Relaxed surfaces of Hf3Ni2Si3 (Cmcm)

Miller indices refer to the conventional cell with roughly a = 3.8 Å, b = 9.7 Å, c = 12.7 Å. A slab's termination, or an adsorbate's site, needn't be the most stable one. Unless it was free, the lattice is the bulk crystal's, which may come from another functional.

A (010) slab (18 Hf, 12 Ni and 18 Si atoms), relaxed in LDA:
48
Lattice="3.7799 0 0 0 12.7078 0 0 0 28.0767" pbc="T T F"
Hf 0 1.366 7.778
Hf 0 4.988 7.778
Si 1.89 6.843 7.898
Si 1.89 12.219 7.898
Hf 1.89 9.531 8.277
Si 1.89 3.177 8.371
Ni 0 7.616 8.81
Ni 0 11.446 8.81
Ni 1.89 1.204 9.573
Ni 1.89 5.15 9.573
Si 0 9.531 10.154
Hf 0 3.177 10.383
Si 0 0.497 10.528
Si 0 5.857 10.528
Hf 1.89 7.818 10.878
Hf 1.89 11.244 10.878
Hf 1.89 1.508 12.335
Hf 1.89 4.846 12.335
Si 0 6.871 12.713
Si 0 12.19 12.713
Hf 0 9.531 12.905
Si 0 3.177 13.194
Ni 1.89 7.48 13.719
Ni 1.89 11.582 13.719
Ni 0 1.126 14.357
Ni 0 5.228 14.357
Si 1.89 9.531 14.883
Hf 1.89 3.177 15.171
Si 1.89 0.518 15.364
Si 1.89 5.836 15.364
Hf 0 7.862 15.742
Hf 0 11.2 15.742
Hf 0 1.464 17.198
Hf 0 4.89 17.198
Si 1.89 6.851 17.549
Si 1.89 12.211 17.549
Hf 1.89 9.531 17.694
Si 1.89 3.177 17.923
Ni 0 7.558 18.504
Ni 0 11.503 18.504
Ni 1.89 1.262 19.267
Ni 1.89 5.092 19.267
Si 0 9.531 19.706
Hf 0 3.177 19.8
Si 0 0.489 20.178
Si 0 5.865 20.178
Hf 1.89 7.72 20.299
Hf 1.89 11.342 20.299

A (130) slab (30 Hf, 20 Ni and 30 Si atoms), relaxed in LDA:
80
Lattice="7.4472 0 0 0 12.7078 0 0 0 26.4917" pbc="T T F"
Si 2.103 0.506 7.736
Si 2.103 5.848 7.736
Ni 4.261 1.09 7.819
Ni 4.261 5.264 7.819
Hf 7.128 1.554 7.954
Hf 7.128 4.799 7.954
Si 5.062 3.177 8.14
Hf 2.319 3.177 8.22
Si 2.569 9.531 8.315
Si 5.594 6.908 8.625
Si 5.594 12.153 8.625
Hf 5.203 9.531 8.775
Hf 0.662 7.82 8.938
Hf 0.662 11.242 8.938
Ni 3.377 7.424 9.02
Ni 3.377 11.638 9.02
Ni 1.616 1.112 9.958
Ni 1.616 5.242 9.958
Hf 4.339 1.51 10.251
Hf 4.339 4.844 10.251
Si 6.926 0.506 10.408
Si 6.926 5.848 10.408
Hf 7.097 3.177 10.541
Si 7.222 9.531 10.761
Si 2.363 3.177 10.896
Hf 2.522 9.531 11.036
Si 2.677 6.882 11.147
Si 2.677 12.18 11.147
Hf 5.229 7.851 11.321
Hf 5.229 11.211 11.321
Ni 0.566 7.492 11.617
Ni 0.566 11.57 11.617
Ni 6.183 1.141 12.413
Ni 6.183 5.213 12.413
Hf 1.482 1.481 12.729
Hf 1.482 4.872 12.729
Si 4.079 0.514 12.848
Si 4.079 5.84 12.848
Hf 4.228 3.177 13.004
Si 4.384 9.531 13.211
Si 6.953 3.177 13.281
Hf 7.109 9.531 13.488
Si 7.258 6.868 13.644
Si 7.258 12.193 13.644
Hf 2.407 7.835 13.763
Hf 2.407 11.226 13.763
Ni 5.154 7.495 14.079
Ni 5.154 11.567 14.079
Ni 3.323 1.138 14.875
Ni 3.323 5.216 14.875
Hf 6.108 1.497 15.171
Hf 6.108 4.857 15.171
Si 1.213 0.528 15.345
Si 1.213 5.826 15.345
Hf 1.368 3.177 15.455
Si 1.526 9.531 15.596
Si 4.114 3.177 15.73
Hf 4.24 9.531 15.951
Si 4.41 6.86 16.083
Si 4.41 12.202 16.083
Hf 6.998 7.864 16.241
Hf 6.998 11.198 16.241
Ni 2.274 7.466 16.533
Ni 2.274 11.596 16.533
Ni 0.512 1.07 17.472
Ni 0.512 5.284 17.472
Hf 3.228 1.466 17.554
Hf 3.228 4.888 17.554
Hf 6.133 3.177 17.717
Si 5.743 0.555 17.867
Si 5.743 5.799 17.867
Si 1.32 3.177 18.176
Hf 1.57 9.531 18.271
Si 6.275 9.531 18.351
Hf 4.209 7.908 18.537
Hf 4.209 11.153 18.537
Ni 7.075 7.444 18.673
Ni 7.075 11.618 18.673
Si 1.786 6.86 18.756
Si 1.786 12.201 18.756

A (131) slab (30 Hf, 20 Ni and 30 Si atoms), relaxed in LDA:
80
Lattice="7.4472 0 0 2.8777 12.9419 0 0 0 26.0627" pbc="T T F"
Si 5.547 5.55 7.496
Si 2.596 8.189 7.602
Si 9.603 11.903 7.693
Ni 4.318 12.507 7.904
Hf 8.154 6.386 7.964
Hf 5.239 8.09 8.043
Ni 3.425 6.068 8.074
Hf 7.166 12.887 8.104
Si 5.628 10.706 8.395
Ni 1.606 3.78 8.497
Hf 8.146 9.757 8.538
Hf 6.994 1.467 8.664
Si 2.279 1.562 8.681
Hf 4.291 3.303 8.651
Ni 3.412 10.136 8.679
Si 6.881 4.125 8.772
Si 2.687 5.093 9.921
Si 7.234 7.735 10.004
Ni 9.101 12.108 9.983
Hf 5.274 5.98 10.287
Hf 2.53 7.699 10.295
Si 6.97 11.42 10.342
Hf 4.379 12.436 10.373
Ni 7.999 5.526 10.456
Ni 6.219 3.185 10.754
Hf 4.246 1.083 10.933
Hf 5.25 9.276 10.87
Si 2.693 10.275 10.869
Hf 1.479 2.784 10.999
Ni 8.032 9.559 11.23
Si 6.962 1.005 11.302
Si 4.105 3.725 11.323
Si 7.225 4.573 12.319
Si 4.383 7.282 12.433
Ni 6.19 11.664 12.414
Hf 2.406 5.515 12.642
Hf 7.107 7.216 12.684
Si 4.086 10.974 12.737
Hf 8.935 11.94 12.782
Ni 5.127 5.109 12.911
Ni 3.332 2.728 13.151
Hf 2.401 8.839 13.281
Si 7.251 9.805 13.325
Hf 1.352 0.621 13.379
Hf 6.053 2.322 13.421
Si 4.075 0.555 13.63
Ni 5.147 9.115 13.648
Si 1.234 3.264 13.744
Si 4.354 4.112 14.739
Si 8.944 6.832 14.761
Ni 3.305 11.22 14.833
Hf 6.98 5.054 15.064
Hf 4.212 6.754 15.129
Si 8.643 10.504 15.194
Hf 6.087 11.503 15.192
Ni 2.239 4.652 15.309
Ni 7.907 2.311 15.607
Hf 6.958 8.343 15.69
Si 4.367 9.359 15.72
Hf 5.929 0.138 15.768
Hf 3.185 1.857 15.776
Si 1.225 0.102 16.059
Si 5.771 2.745 16.142
Ni 2.236 8.671 16.08
Si 1.578 3.712 17.29
Hf 4.167 4.535 17.411
Si 6.18 6.275 17.381
Hf 1.464 6.371 17.399
Ni 7.925 10.643 17.384
Hf 3.19 11.022 17.525
Ni 6.853 4.057 17.566
Si 5.709 10.073 17.668
Ni 5.033 1.769 17.989
Hf 4.17 7.892 17.959
Hf 6.098 12.689 18.019
Hf 7.752 1.451 18.099
Ni 7.019 8.272 18.159
Si 9.181 8.877 18.37
Si 8.74 12.59 18.46
Si 2.912 2.287 18.567

A (001) slab (6 Hf, 4 Ni and 6 Si atoms), relaxed in LDA with the first 6 atoms held:
16
Lattice="3.7799 0 0 1.8899 4.8285 0 0 0 26.0281" pbc="T T F"
Hf 1.89 0.704 10.495
Si 3.78 1.542 12.174
Hf 1.89 3.531 12.174
Hf 1.89 0.704 13.854
Ni 3.78 2.719 14.211
Si 1.89 3.737 14.838
Hf 3.78 3.91 7.692
Si 3.78 0.972 8.147
Ni 1.89 2.078 8.212
Si 1.89 3.801 9.583
Ni 3.78 2.668 10.079
Si 3.78 1.079 15.857
Ni 1.89 2.091 16.457
Hf 3.78 4.12 16.86
Hf 3.78 1.335 18.462
Si 1.89 3.208 18.535
